Relaxed crystal structures

Cu2HgSiTe2Se2 (Fmm2), relaxed in r2SCAN+rVV10:
{"group": "Fmm2", "cell": {"a": 8.391, "b": 8.457, "c": 11.226}, "sites": [["Cu", "8b", 0.25, 0.25, 0], ["Hg", "4a", 0, 0, 0.2392], ["Si", "4a", 0, 0, 0.7254], ["Te", "8c", 0, 0.2256, 0.873], ["Se", "8d", 0.2226, 0, 0.6039]]}
